Relaxed structures: Fm-3m Th(110) on Pm-3m FeRh(110)

3 cells of Th(110) on 4 of FeRh(110), with [1-1-2] along [001]; the film is strained by −3.0% and −3.0% in the plane and +3.4% along its normal. The learned potential PET-MAD placed the film on the substrate, for up to three pairs of terminations. DFT then relaxed up to 6 Å on each side of the interface, with the rest of the substrate held and the rest of the film rigid, and the same atoms of each slab alone.

The interface (Fe24Rh24Th21), relaxed in r2SCAN+rVV10:
69
Lattice="5.9687 0 0 0 8.4411 0 0 0 38.4" pbc="T T F"
Rh 1.492 0 7.527
Rh 4.477 0 7.527
Fe 0 2.11 7.527
Fe 2.984 2.11 7.527
Rh 1.492 4.221 7.527
Rh 4.477 4.221 7.527
Fe 0 6.331 7.527
Fe 2.984 6.331 7.527
Fe 0 0 9.637
Fe 2.984 0 9.637
Rh 1.492 2.11 9.637
Rh 4.477 2.11 9.637
Fe 0 4.221 9.637
Fe 2.984 4.221 9.637
Rh 1.492 6.331 9.637
Rh 4.477 6.331 9.637
Rh 1.492 0 11.747
Rh 4.477 0 11.747
Fe 0 2.11 11.747
Fe 2.984 2.11 11.747
Rh 1.492 4.221 11.747
Rh 4.477 4.221 11.747
Fe 0 6.331 11.747
Fe 2.984 6.331 11.747
Fe 2.974 8.438 13.849
Fe 0.009 0 13.863
Rh 1.496 2.107 13.855
Rh 4.474 2.114 13.851
Fe 2.995 4.222 13.859
Fe 5.961 4.22 13.863
Rh 1.494 6.327 13.856
Rh 4.477 6.332 13.861
Rh 4.449 0.012 15.91
Rh 1.506 4.208 15.923
Fe 2.991 2.115 15.993
Fe 5.963 2.115 15.963
Rh 4.476 4.239 15.98
Fe 0.013 6.332 15.993
Fe 2.977 6.332 15.993
Rh 1.506 8.431 15.972
Fe 5.827 0.063 17.986
Rh 1.491 2.036 18.058
Rh 4.479 2.204 18.082
Fe 0.146 4.179 18.062
Fe 2.892 4.272 18.125
Rh 4.495 6.303 18.061
Rh 1.488 6.388 18.103
Fe 3.083 8.417 18.165
Th 2.944 2.188 20.388
Th 4.855 5.057 20.421
Th 0.976 7.807 20.402
Th 5.918 2.201 22.02
Th 1.922 5.008 22.14
Th 3.916 7.835 22.18
Th 2.936 2.222 24.02
Th 4.94 5.01 24.018
Th 0.929 7.863 24.011
Th 5.92 2.219 25.775
Th 1.94 5.032 25.775
Th 3.93 7.846 25.775
Th 2.936 2.221 27.504
Th 4.925 5.035 27.504
Th 0.946 7.848 27.504
Th 5.919 2.219 29.277
Th 1.94 5.033 29.277
Th 3.929 7.847 29.277
Th 2.934 2.228 30.961
Th 4.923 5.041 30.961
Th 0.944 7.855 30.961

The strained slab of Fm-3m Th(110) alone (Th21), relaxed in r2SCAN+rVV10:
21
Lattice="5.9687 0 0 0 8.4411 0 0 0 24" pbc="T T F"
Th 2.766 1.868 6.757
Th 4.759 4.681 6.758
Th 0.779 7.493 6.757
Th 5.755 1.877 8.395
Th 1.775 4.691 8.399
Th 3.766 7.506 8.4
Th 2.764 1.871 10.284
Th 4.754 4.684 10.284
Th 0.775 7.499 10.284
Th 5.75 1.875 12.022
Th 1.771 4.688 12.022
Th 3.761 7.502 12.022
Th 2.766 1.877 13.75
Th 4.756 4.691 13.75
Th 0.777 7.505 13.75
Th 5.75 1.875 15.523
Th 1.77 4.689 15.523
Th 3.76 7.503 15.523
Th 2.765 1.884 17.208
Th 4.754 4.697 17.208
Th 0.775 7.511 17.208
